Relaxed surfaces of FeNiSn2Ti2 (P-4m2)

Miller indices refer to the conventional cell with roughly a = 4.2 Å, c = 6.0 Å. A slab's termination, or an adsorbate's site, needn't be the most stable one. Unless it was free, the lattice is the bulk crystal's, which may come from another functional.

A (001) slab (4 Fe, 4 Ni, 8 Sn and 8 Ti atoms), relaxed in r2SCAN:
24
Lattice="5.9817 0 0 0 5.9817 0 0 0 26.683" pbc="T T F"
Ni 2.991 0 7.599
Sn 4.626 1.635 8.79
Sn 1.356 4.347 8.79
Ti 1.641 1.35 9.003
Ti 4.341 4.632 9.003
Fe 0 0 10.319
Fe 2.991 2.991 10.319
Ti 4.475 1.484 11.847
Ti 1.506 4.497 11.847
Sn 1.49 1.501 11.869
Sn 4.492 4.481 11.869
Ni 2.991 0 13.345
Ni 0 2.991 13.339
Ti 1.485 1.506 14.837
Sn 4.481 1.49 14.814
Sn 1.501 4.492 14.814
Ti 4.497 4.475 14.837
Fe 0 0 16.364
Fe 2.991 2.991 16.364
Ti 4.632 1.641 17.68
Ti 1.35 4.34 17.68
Sn 1.635 1.356 17.894
Sn 4.346 4.626 17.894
Ni 0 2.991 19.085

A (001) slab (2 Fe, 2 Ni, 4 Sn and 4 Ti atoms, net moment 0.1 μB), relaxed in r2SCAN with the first 6 atoms held:
12
Lattice="4.2297 0 0 0 4.2297 0 0 0 25.2463" pbc="T T F"
Fe 0 0 10.346
Sn 0 2.115 11.824
Ti 2.115 0 11.905
Ni 2.115 2.115 13.342
Ti 0 2.115 14.778
Sn 2.115 0 14.859
Ni 2.115 2.115 7.524
Sn 2.115 0 8.844
Ti 0 2.115 8.917
Fe 0 0 16.363
Ti 2.115 0 17.74
Sn 0 2.115 17.862

A (110) slab (8 Fe, 8 Ni, 16 Sn and 16 Ti atoms, net moment 0.4 μB), relaxed in r2SCAN with the first 20 atoms held:
48
Lattice="5.9817 0 0 0 11.983 0 0 0 26.6634" pbc="T T F"
Sn 4.486 1.479 11.836
Ti 1.495 1.559 11.836
Ti 4.486 4.433 11.836
Sn 1.495 4.513 11.836
Sn 4.486 7.47 11.836
Ti 1.495 7.551 11.836
Ti 4.486 10.424 11.836
Sn 1.495 10.505 11.836
Fe 0 0 13.332
Ni 2.991 2.996 13.332
Fe 0 5.992 13.332
Ni 2.991 8.987 13.332
Sn 1.495 1.479 14.827
Ti 4.486 1.559 14.827
Ti 1.495 4.433 14.827
Sn 4.486 4.513 14.827
Sn 1.495 7.47 14.827
Ti 4.486 7.551 14.827
Ti 1.495 10.424 14.827
Sn 4.486 10.505 14.827
Fe 0 0 7.317
Ni 3.245 3.044 7.608
Ni 2.737 8.94 7.608
Sn 1.579 1.47 8.724
Sn 4.403 10.513 8.724
Sn 4.738 4.68 8.822
Sn 1.244 7.303 8.822
Ti 4.594 1.548 8.931
Ti 1.388 10.435 8.931
Ti 1.739 4.335 8.991
Ti 4.243 7.648 8.991
Fe 2.991 0 10.325
Ni 0.076 3 10.316
Fe 2.991 5.992 10.285
Ni 5.905 8.983 10.316
Ni 0.026 2.986 16.333
Ni 5.956 8.997 16.333
Fe 2.991 0 16.394
Fe 2.991 5.992 16.381
Ti 1.384 1.427 17.701
Ti 4.642 4.536 17.709
Ti 1.34 7.447 17.709
Ti 4.598 10.556 17.701
Sn 4.456 1.532 17.872
Sn 1.616 4.388 17.914
Sn 4.366 7.595 17.914
Sn 1.525 10.451 17.872
Fe 0 5.992 19.252

A (101) slab (6 Fe, 6 Ni, 12 Sn and 12 Ti atoms), relaxed in r2SCAN with the first 12 atoms held:
36
Lattice="4.2297 0 0 0 14.6682 0 0 0 23.385" pbc="T T F"
Ti 2.115 1.182 10.805
Ti 2.115 8.516 10.805
Ti 0 4.949 10.876
Ti 0 12.283 10.876
Fe 0 2.455 11.705
Ni 2.115 6.122 11.705
Fe 0 9.789 11.705
Ni 2.115 13.456 11.705
Sn 0 0.028 12.58
Sn 2.115 3.663 12.557
Sn 0 7.362 12.58
Sn 2.115 10.997 12.557
Ti 0 0.065 7.598
Ti 2.115 3.603 7.567
Ti 0 7.4 7.598
Ti 2.115 10.937 7.567
Ni 2.115 1.216 8.233
Fe 0 4.887 8.242
Ni 2.115 8.55 8.233
Fe 0 12.221 8.242
Sn 0 2.464 9.149
Sn 2.115 6.099 9.097
Sn 0 9.798 9.149
Sn 2.115 13.433 9.097
Ti 0 2.416 14.285
Ti 2.115 6.153 14.284
Ti 0 9.751 14.285
Ti 2.115 13.487 14.284
Ni 2.115 3.694 15.09
Ni 2.115 11.028 15.09
Fe 0 0.017 15.294
Fe 0 7.351 15.294
Sn 0 4.836 15.729
Sn 0 12.17 15.729
Sn 2.115 1.301 15.874
Sn 2.115 8.635 15.874

A (100) slab (6 Fe, 6 Ni, 12 Sn and 12 Ti atoms), relaxed in r2SCAN with the first 12 atoms held:
36
Lattice="4.2297 0 0 0 11.983 0 0 0 25.2743" pbc="T T F"
Fe 0 0 11.58
Sn 2.115 1.479 11.58
Ti 2.115 4.433 11.58
Fe 0 5.992 11.58
Sn 2.115 7.47 11.58
Ti 2.115 10.424 11.58
Ti 0 1.559 13.695
Ni 2.115 2.996 13.695
Sn 0 4.513 13.695
Ti 0 7.551 13.695
Ni 2.115 8.987 13.695
Sn 0 10.505 13.695
Sn 2.115 1.606 7.229
Sn 2.115 7.597 7.229
Fe 0 0.074 7.291
Fe 0 6.065 7.291
Ti 2.115 4.5 7.536
Ti 2.115 10.491 7.536
Ti 0 1.481 9.415
Ti 0 7.473 9.415
Ni 2.115 2.986 9.463
Sn 0 4.493 9.491
Ni 2.115 8.977 9.463
Sn 0 10.484 9.491
Sn 2.115 1.454 15.754
Ti 2.115 4.43 15.814
Sn 2.115 7.445 15.754
Ti 2.115 10.422 15.814
Fe 0 5.966 15.856
Fe 0 11.958 15.856
Ti 0 1.582 17.759
Ni 2.115 3.01 17.795
Ti 0 7.573 17.759
Ni 2.115 9.001 17.795
Sn 0 4.482 17.944
Sn 0 10.474 17.944
